Relaxed point defects in Lu3CoGa5 (P-62m)

Each is one defect in a periodic cell, named by the atoms that it adds and removes. Nearby atoms may have rearranged, and its site needn't be the most stable one. Unless it was free, the lattice is the bulk crystal's, which may come from another functional.

One interstitial H atom (Co2Ga10HLu6), relaxed in r2SCAN with the lattice free:
19
Lattice="3.3677 5.8281 0.001 3.3635 -5.8257 -0.0021 0.0013 -0.0022 -8.2766" pbc="T T T"
Ga 0.81 -1.401 -6.391
Ga 3.381 -1.976 -6.245
Ga 5.179 -0.036 -6.245
Ga 0.81 1.326 -6.244
Ga 3.389 1.913 -6.244
H 0.81 -1.401 -4.286
Lu 2.031 -3.517 -4.179
Co 0.028 -0.047 -4.17
Lu 2.755 -0.025 -4.177
Lu 2.013 3.431 -4.176
Ga 3.376 -1.974 -2.114
Ga 5.179 -0.037 -2.109
Ga 0.811 1.325 -2.108
Ga 3.391 1.918 -2.113
Ga 0.804 -1.392 -1.991
Lu 2.03 -3.515 -0.041
Co 0.009 -0.014 -0.037
Lu 2.771 -0.023 -0.041
Lu 2.003 3.417 -0.04
